Relaxed structures: Cmcm MgTi2O5(001) on C2/c SnNb2O6(100)

3 cells of MgTi2O5(001) on 2 of SnNb2O6(100), with [3-10] along [011]; the film is strained by +0.5% and −0.8% in the plane and +0.3% along its normal. The learned potential PET-MAD placed the film on the substrate, for up to three pairs of terminations. DFT then relaxed up to 6 Å on each side of the interface, with the rest of the substrate held and the rest of the film rigid, and the same atoms of each slab alone.

The interface (12 Mg, 24 Nb, 132 O, 12 Sn and 24 Ti atoms), relaxed in r2SCAN+rVV10:
204
Lattice="4.8764 5.5504 0 -4.8764 5.5504 0 0 0 57.6" pbc="T T F"
Sn -3.874 6.264 6.568
Sn 1.002 6.264 6.568
O -2.902 4.568 7.341
O 1.975 4.568 7.341
O -2.263 7.249 7.462
O 2.613 7.249 7.462
O -0.079 0.149 8.418
O -0.08 5.699 8.418
O 0.109 2.809 8.51
O 0.109 8.359 8.51
Nb -3.611 4.153 8.976
Nb 1.266 4.153 8.976
Nb -1.342 7.009 9.013
Nb 3.534 7.009 9.013
O -2.163 3.182 9.875
O 2.714 3.182 9.875
O -2.691 5.939 9.903
O 2.186 5.939 9.903
O -0.281 1.603 10.938
O 0.252 4.394 10.878
O -0.281 7.154 10.938
O 0.252 9.945 10.878
Nb -1.17 3.4 11.78
Nb -3.706 6.175 11.78
Nb 1.17 6.175 11.78
Nb -1.17 8.95 11.78
O -2.235 4.829 12.238
O 2.641 4.829 12.238
O -2.641 7.604 12.238
O 2.236 7.604 12.238
O -0.387 2.967 13.437
O -4.489 5.742 13.437
O 0.387 5.742 13.437
O -0.387 8.517 13.437
Sn 1.141 3.863 14.673
Sn -1.141 6.638 14.673
Sn 3.736 6.638 14.673
Sn 1.141 9.413 14.673
O 0.387 1.984 15.909
O -0.387 4.759 15.909
O 0.387 7.534 15.909
O -0.387 10.309 15.909
O -2.236 2.897 17.108
O -2.641 5.672 17.108
O 2.236 5.672 17.108
O -2.236 8.448 17.108
Nb 1.17 1.551 17.566
Nb -1.17 4.326 17.566
Nb 3.706 4.326 17.566
Nb 1.17 7.101 17.566
O -0.307 0.594 18.416
O 0.307 3.37 18.416
O -0.307 6.145 18.416
O 0.307 8.92 18.416
O -2.131 4.506 19.469
O 2.745 4.506 19.469
O -2.745 7.281 19.469
O 2.131 7.281 19.469
Nb 1.268 3.55 20.319
Nb -1.268 6.325 20.319
Nb 3.608 6.325 20.319
Nb 1.268 9.1 20.319
O -0.203 2.203 20.777
O 0.203 4.978 20.777
O -0.203 7.754 20.777
O 0.203 10.529 20.777
O 2.051 3.117 21.975
O -2.051 5.892 21.975
O 2.825 5.892 21.975
O 2.051 8.667 21.975
Sn -1.298 4.013 23.212
Sn -3.579 6.788 23.212
Sn 1.298 6.788 23.212
Sn -1.298 9.563 23.212
O -2.825 4.909 24.448
O 2.051 4.909 24.448
O -2.051 7.684 24.448
O 2.825 7.684 24.448
O -0.203 0.272 25.647
O 0.203 3.047 25.647
O -0.203 5.822 25.647
O 0.203 8.598 25.647
Nb -1.278 1.691 26.099
Nb -3.609 4.476 26.113
Nb 1.273 4.478 26.093
Nb -1.288 7.24 26.104
O -2.125 3.491 26.948
O 2.725 3.532 26.923
O -2.701 6.268 26.996
O 2.132 6.3 26.974
O -0.292 1.827 28.037
O 0.278 4.677 27.985
O -0.338 7.48 28.033
O 0.315 10.234 28.026
Nb -1.052 3.582 28.787
Nb 1.14 6.498 28.89
Nb -1.139 9.215 28.852
Nb -3.65 6.426 28.98
O -2.615 7.902 29.341
O 2.215 7.905 29.297
O -2.175 5.004 29.351
O 2.429 5.05 29.366
O -0.295 3.206 30.475
O -0.536 9.256 30.533
O 0.33 6.17 30.574
O -4.101 5.983 30.691
Sn 1.404 4.379 31.241
Sn -3.122 4.068 31.263
Mg -0.696 6.455 32.387
Mg -0.77 2.536 32.462
O -1.446 4.603 32.527
O 3.281 6.3 32.517
Mg -0.842 10.025 32.541
O -1.544 8.166 32.635
O 0.809 10.07 33.635
O 0.729 2.67 33.741
O 0.718 6.33 33.751
Ti 2.491 6.37 34.218
O -1.874 2.669 34.296
Ti -2.361 4.537 34.331
Ti -2.376 8.178 34.262
O 3.022 4.506 34.398
O -1.894 6.347 34.453
O -0.628 0.813 35.542
Ti -0.099 2.657 35.6
O -0.633 4.501 35.583
Ti -0.097 6.357 35.613
O -0.622 8.21 35.57
Ti -0.156 10.06 35.628
O 1.601 2.654 36.095
O -3.273 4.48 36.053
O 1.624 6.373 36.066
O -0.943 2.658 37.437
Mg -1.799 4.507 37.432
O 3.937 4.517 37.415
O -0.939 6.359 37.44
Mg 3.068 6.378 37.424
Mg -1.804 8.2 37.43
O 1.62 2.714 38.796
O -3.256 4.564 38.796
O 1.62 6.414 38.796
O -0.655 0.815 39.31
Ti -0.119 2.655 39.261
O -0.655 4.515 39.31
Ti -0.12 6.355 39.261
O -0.655 8.215 39.31
Ti -0.119 10.055 39.261
O -1.883 2.678 40.557
Ti -2.416 4.541 40.606
O 2.993 4.528 40.557
O -1.883 6.378 40.557
Ti 2.46 6.391 40.606
Ti -2.416 8.241 40.606
O 0.719 2.63 41.07
O 0.719 6.331 41.07
O 0.719 10.031 41.07
Mg -0.732 2.666 42.432
O -1.585 4.521 42.432
Mg -0.732 6.366 42.432
O 3.292 6.371 42.432
O -1.585 8.221 42.432
Mg -0.732 10.066 42.432
O 0.719 2.628 43.795
O 0.719 6.328 43.795
O 0.719 10.028 43.795
O -1.883 2.677 44.308
Ti -2.417 4.541 44.259
O 2.994 4.527 44.308
O -1.883 6.378 44.308
Ti 2.459 6.391 44.259
Ti -2.417 8.241 44.259
O -0.654 0.814 45.555
Ti -0.12 2.654 45.605
O -0.654 4.514 45.555
Ti -0.12 6.354 45.605
O -0.655 8.215 45.555
Ti -0.12 10.054 45.605
O 1.621 2.715 46.068
O -3.255 4.565 46.068
O 1.621 6.415 46.068
O -0.941 2.66 47.444
Mg -1.776 4.511 47.388
O 3.935 4.51 47.444
O -0.941 6.36 47.444
Mg 3.1 6.361 47.388
Mg -1.776 8.211 47.388
O 1.601 2.648 48.752
O -3.276 4.499 48.752
O 1.601 6.349 48.752
O -0.672 0.808 49.301
O -0.672 4.508 49.301
O -0.672 8.209 49.301
Ti -0.195 2.656 49.379
Ti -0.195 6.356 49.379
Ti -0.195 10.057 49.379
Ti -2.48 4.505 50.394
Ti 2.397 6.356 50.394
Ti -2.48 8.206 50.394
O -1.917 2.657 50.58
O 2.96 4.508 50.58
O -1.917 6.358 50.58
O 0.746 2.663 51.038
O 0.746 6.363 51.038
O 0.746 10.064 51.038

The strained slab of Cmcm MgTi2O5(001) alone (12 Mg, 60 O and 24 Ti atoms), relaxed in r2SCAN+rVV10:
96
Lattice="4.8764 5.5504 0 -4.8764 5.5504 0 0 0 32" pbc="T T F"
O -1.501 4.526 6.746
O 3.376 6.376 6.746
O -1.5 8.226 6.746
Mg -0.869 2.676 6.869
Mg -0.869 6.376 6.869
Mg -0.869 10.076 6.869
O 0.718 2.677 7.963
O 0.718 6.378 7.963
O 0.717 10.078 7.963
Ti -2.411 4.526 8.442
Ti 2.465 6.376 8.442
Ti -2.411 8.226 8.441
O -1.921 2.675 8.598
O 2.955 4.526 8.598
O -1.921 6.376 8.598
O -0.64 0.826 9.776
O -0.64 4.526 9.776
O -0.64 8.227 9.777
Ti -0.114 2.675 9.852
Ti -0.114 6.376 9.852
Ti -0.114 10.076 9.852
O 1.611 2.671 10.285
O -3.265 4.522 10.285
O 1.611 6.372 10.285
Mg -1.806 4.529 11.642
Mg 3.07 6.378 11.642
Mg -1.806 8.229 11.642
O -0.941 2.678 11.656
O 3.935 4.528 11.656
O -0.941 6.378 11.656
O 1.623 2.729 13.019
O -3.254 4.579 13.019
O 1.623 6.429 13.019
O -0.652 0.829 13.533
Ti -0.117 2.669 13.484
O -0.652 4.53 13.533
Ti -0.117 6.37 13.484
O -0.652 8.23 13.533
Ti -0.117 10.07 13.484
O -1.881 2.692 14.78
O 2.995 4.542 14.78
Ti -2.414 4.556 14.828
O -1.881 6.392 14.78
Ti 2.462 6.406 14.828
Ti -2.414 8.256 14.828
O 0.721 2.645 15.292
O 0.721 6.345 15.292
O 0.721 10.046 15.292
Mg -0.729 2.681 16.654
O -1.582 4.536 16.655
Mg -0.729 6.381 16.654
O 3.294 6.386 16.655
O -1.582 8.236 16.655
Mg -0.73 10.081 16.654
O 0.721 2.643 18.017
O 0.721 6.343 18.017
O 0.721 10.043 18.017
O -1.88 2.692 18.53
O 2.996 4.542 18.53
Ti -2.415 4.556 18.481
O -1.88 6.392 18.53
Ti 2.462 6.406 18.481
Ti -2.415 8.256 18.481
O -0.652 0.829 19.778
Ti -0.118 2.668 19.827
O -0.652 4.529 19.778
Ti -0.118 6.369 19.827
O -0.652 8.229 19.778
Ti -0.118 10.069 19.827
O 1.623 2.729 20.291
O -3.253 4.579 20.291
O 1.623 6.43 20.291
Mg -1.774 4.526 21.611
Mg 3.103 6.376 21.611
Mg -1.774 8.226 21.611
O -0.939 2.675 21.666
O 3.937 4.525 21.666
O -0.939 6.375 21.666
O 1.603 2.663 22.975
O -3.274 4.513 22.975
O 1.603 6.364 22.975
O -0.669 0.823 23.524
O -0.669 4.523 23.524
O -0.669 8.223 23.524
Ti -0.193 2.671 23.602
Ti -0.193 6.371 23.602
Ti -0.193 10.071 23.602
Ti -2.477 4.52 24.617
Ti 2.399 6.37 24.617
Ti -2.478 8.22 24.617
O -1.914 2.672 24.803
O 2.962 4.522 24.803
O -1.914 6.372 24.803
O 0.748 2.678 25.26
O 0.748 6.378 25.26
O 0.748 10.078 25.26

The interface (12 Mg, 24 Nb, 132 O, 12 Sn and 24 Ti atoms), relaxed in r2SCAN+rVV10:
204
Lattice="4.8764 5.5504 0 -4.8764 5.5504 0 0 0 60.48" pbc="T T F"
Sn -3.874 6.264 7.579
Sn 1.002 6.264 7.579
O -2.902 4.568 8.352
O 1.975 4.568 8.352
O -2.263 7.249 8.473
O 2.613 7.249 8.473
O -0.079 0.149 9.429
O -0.08 5.699 9.429
O 0.109 2.809 9.521
O 0.109 8.359 9.521
Nb -3.611 4.153 9.988
Nb 1.266 4.153 9.988
Nb -1.342 7.009 10.024
Nb 3.534 7.009 10.024
O -2.163 3.182 10.887
O 2.714 3.182 10.887
O -2.691 5.939 10.915
O 2.186 5.939 10.915
O -0.281 1.603 11.949
O 0.252 4.394 11.889
O -0.281 7.154 11.949
O 0.252 9.945 11.889
Nb -1.17 3.4 12.791
Nb -3.706 6.175 12.791
Nb 1.17 6.175 12.791
Nb -1.17 8.95 12.791
O -2.235 4.829 13.249
O 2.641 4.829 13.249
O -2.641 7.604 13.249
O 2.236 7.604 13.249
O -0.387 2.967 14.448
O -4.489 5.742 14.448
O 0.387 5.742 14.448
O -0.387 8.517 14.448
Sn 1.141 3.863 15.684
Sn -1.141 6.638 15.684
Sn 3.736 6.638 15.684
Sn 1.141 9.413 15.684
O 0.387 1.984 16.92
O -0.387 4.759 16.92
O 0.387 7.534 16.92
O -0.387 10.309 16.92
O -2.236 2.897 18.119
O -2.641 5.672 18.119
O 2.236 5.672 18.119
O -2.236 8.448 18.119
Nb 1.17 1.551 18.577
Nb -1.17 4.326 18.577
Nb 3.706 4.326 18.577
Nb 1.17 7.101 18.577
O -0.307 0.594 19.427
O 0.307 3.37 19.427
O -0.307 6.145 19.427
O 0.307 8.92 19.427
O -2.131 4.506 20.48
O 2.745 4.506 20.48
O -2.745 7.281 20.48
O 2.131 7.281 20.48
Nb 1.268 3.55 21.33
Nb -1.268 6.325 21.33
Nb 3.608 6.325 21.33
Nb 1.268 9.1 21.33
O -0.203 2.203 21.788
O 0.203 4.978 21.788
O -0.203 7.754 21.788
O 0.203 10.529 21.788
O 2.051 3.117 22.987
O -2.051 5.892 22.987
O 2.825 5.892 22.987
O 2.051 8.667 22.987
Sn -1.298 4.013 24.223
Sn -3.579 6.788 24.223
Sn 1.298 6.788 24.223
Sn -1.298 9.563 24.223
O -2.825 4.909 25.459
O 2.051 4.909 25.459
O -2.051 7.684 25.459
O 2.825 7.684 25.459
O -0.203 0.272 26.658
O 0.203 3.047 26.658
O -0.203 5.822 26.658
O 0.203 8.598 26.658
Nb -1.277 1.693 27.11
Nb -3.602 4.476 27.12
Nb 1.284 4.464 27.129
Nb -1.256 7.254 27.108
O -2.153 3.501 27.961
O 2.738 3.489 27.961
O -2.703 6.265 28.009
O 2.169 6.256 28.014
O -0.296 1.927 28.997
O 0.265 4.668 29.017
O 0.283 10.245 28.977
O -0.287 7.42 29.053
Nb -1.161 3.658 29.875
Nb 1.2 6.443 29.935
Nb -3.713 6.535 29.856
Nb -1.058 9.181 29.889
O 2.61 4.975 30.389
O -2.594 7.901 30.405
O 2.292 7.856 30.359
O -2.366 5.011 30.46
O -0.096 8.969 31.448
O 0.379 0.565 31.463
O -0.339 3.354 31.486
O 0.592 5.934 31.594
Sn 1.363 4.123 32.319
Sn -3.503 4.543 32.343
O 0.122 1.268 34.322
O 0.115 4.909 34.256
O 0.118 8.774 34.291
O 2.767 5.027 34.85
O -2.079 6.845 34.781
O -2.099 3.113 34.851
Ti -1.562 4.978 34.865
Ti -1.555 8.698 34.877
Ti 3.352 6.848 34.976
Ti 1.061 1.292 35.972
O 1.52 3.144 36.034
O -3.346 4.993 36.039
Ti 1.033 4.995 36.009
Ti 1.027 8.694 36
O 1.483 6.845 36.062
O -0.755 5.008 36.549
O -0.729 1.298 36.615
O -0.764 8.674 36.56
Mg 2.637 3.139 37.935
Mg -2.237 5.001 37.93
O 1.789 4.991 37.895
O -3.078 6.846 37.905
O 1.79 8.702 37.903
Mg 2.627 6.851 37.952
O -0.765 1.349 39.27
O -0.765 5.049 39.27
O -0.765 8.75 39.27
Ti 0.975 1.286 39.734
Ti 0.975 4.986 39.734
Ti 0.975 8.687 39.734
O 1.51 3.15 39.783
O -3.367 5 39.783
O 1.51 6.85 39.783
O -2.139 3.163 41.03
O 2.738 5.013 41.03
O -2.139 6.863 41.03
Ti -1.604 5.024 41.08
Ti 3.273 6.874 41.08
Ti -1.604 8.724 41.08
O 0.137 1.262 41.543
O 0.137 4.963 41.543
O 0.137 8.663 41.543
O 2.439 3.158 42.904
O -2.438 5.008 42.904
Mg 1.589 5.003 42.904
Mg -3.288 6.853 42.904
O 2.439 6.858 42.904
Mg 1.589 8.703 42.904
O 0.137 1.263 44.265
O 0.136 4.963 44.265
O 0.137 8.663 44.265
Ti -1.603 5.022 44.731
Ti 3.273 6.873 44.731
Ti -1.603 8.723 44.731
O -2.139 3.162 44.779
O 2.738 5.012 44.779
O -2.139 6.862 44.779
O 1.509 3.15 46.026
O -3.367 5 46.026
O 1.509 6.85 46.026
Ti 0.976 1.286 46.075
Ti 0.976 4.986 46.075
Ti 0.976 8.687 46.075
O -0.765 1.347 46.539
O -0.765 5.047 46.539
O -0.765 8.747 46.539
Mg 2.661 3.161 47.901
Mg -2.216 5.011 47.901
O 1.808 5.006 47.902
O -3.069 6.857 47.902
Mg 2.661 6.862 47.901
O 1.808 8.707 47.902
O -0.764 1.299 49.267
O -0.764 4.999 49.267
O -0.764 8.699 49.267
Ti 0.954 1.302 49.704
Ti 0.954 5.002 49.704
Ti 0.954 8.702 49.704
O 1.48 3.155 49.779
O -3.396 5.005 49.779
O 1.48 6.855 49.779
O -2.106 3.155 50.954
O 2.77 5.005 50.954
O -2.106 6.855 50.954
Ti -1.62 5.007 51.119
Ti 3.257 6.857 51.119
Ti -1.62 8.708 51.119
O 0.129 1.307 51.59
O 0.129 5.007 51.59
O 0.129 8.707 51.59
Mg 1.716 5.004 52.68
Mg -3.161 6.854 52.68
Mg 1.716 8.704 52.68
O 2.343 3.155 52.814
O -2.533 5.005 52.814
O 2.343 6.855 52.814

The strained slab of Cmcm MgTi2O5(001) alone (12 Mg, 60 O and 24 Ti atoms), relaxed in r2SCAN+rVV10:
96
Lattice="4.8764 5.5504 0 -4.8764 5.5504 0 0 0 32" pbc="T T F"
O 0.135 1.301 6.749
O 0.135 5.001 6.749
O 0.135 8.702 6.749
O -2.073 3.149 7.228
O 2.803 4.999 7.227
O -2.073 6.849 7.227
Ti -1.509 4.998 7.394
Ti 3.367 6.848 7.394
Ti -1.509 8.698 7.394
Ti 1.074 1.3 8.406
Ti 1.074 5 8.407
Ti 1.074 8.7 8.408
O 1.541 3.15 8.49
O -3.336 5 8.49
O 1.54 6.85 8.49
O -0.719 1.294 9.036
O -0.719 4.995 9.036
O -0.719 8.695 9.036
O 1.816 5.002 10.343
O -3.061 6.852 10.343
O 1.816 8.702 10.343
Mg 2.648 3.152 10.394
Mg -2.228 5.003 10.394
Mg 2.648 6.852 10.394
O -0.743 1.355 11.713
O -0.743 5.055 11.713
O -0.743 8.755 11.713
Ti 0.998 1.292 12.177
O 1.532 3.156 12.226
O -3.344 5.006 12.226
Ti 0.998 4.992 12.177
O 1.532 6.856 12.226
Ti 0.998 8.692 12.177
O -2.116 3.168 13.473
Ti -1.581 5.029 13.523
O 2.76 5.019 13.473
O -2.116 6.869 13.473
Ti 3.295 6.88 13.523
Ti -1.581 8.73 13.523
O 0.159 1.268 13.986
O 0.159 4.968 13.986
O 0.159 8.669 13.986
O 2.461 3.164 15.348
O -2.415 5.014 15.348
Mg 1.611 5.009 15.348
Mg -3.265 6.859 15.348
O 2.461 6.864 15.348
Mg 1.611 8.709 15.348
O 0.159 1.269 16.709
O 0.159 4.969 16.709
O 0.159 8.669 16.709
O -2.116 3.168 17.223
Ti -1.581 5.028 17.174
O 2.76 5.018 17.223
O -2.116 6.868 17.223
Ti 3.295 6.878 17.174
Ti -1.581 8.729 17.174
Ti 0.998 1.292 18.518
O 1.531 3.155 18.47
O -3.345 5.005 18.47
Ti 0.998 4.992 18.518
O 1.532 6.856 18.47
Ti 0.998 8.692 18.518
O -0.743 1.352 18.982
O -0.743 5.053 18.982
O -0.743 8.753 18.982
Mg 2.683 3.167 20.345
Mg -2.193 5.017 20.345
O 1.83 5.012 20.345
O -3.046 6.862 20.345
Mg 2.683 6.867 20.345
O 1.83 8.713 20.345
O -0.742 1.304 21.71
O -0.742 5.005 21.71
O -0.742 8.705 21.71
Ti 0.977 1.308 22.147
Ti 0.977 5.008 22.147
Ti 0.977 8.708 22.147
O 1.502 3.161 22.222
O -3.374 5.011 22.222
O 1.503 6.861 22.222
O -2.084 3.161 23.398
O 2.793 5.011 23.398
O -2.084 6.861 23.398
Ti -1.597 5.013 23.562
Ti 3.279 6.863 23.562
Ti -1.597 8.713 23.562
O 0.151 1.313 24.033
O 0.152 5.013 24.033
O 0.151 8.713 24.033
Mg 1.738 5.01 25.124
Mg -3.138 6.86 25.124
Mg 1.738 8.71 25.124
O 2.365 3.16 25.258
O -2.511 5.011 25.258
O 2.365 6.861 25.258
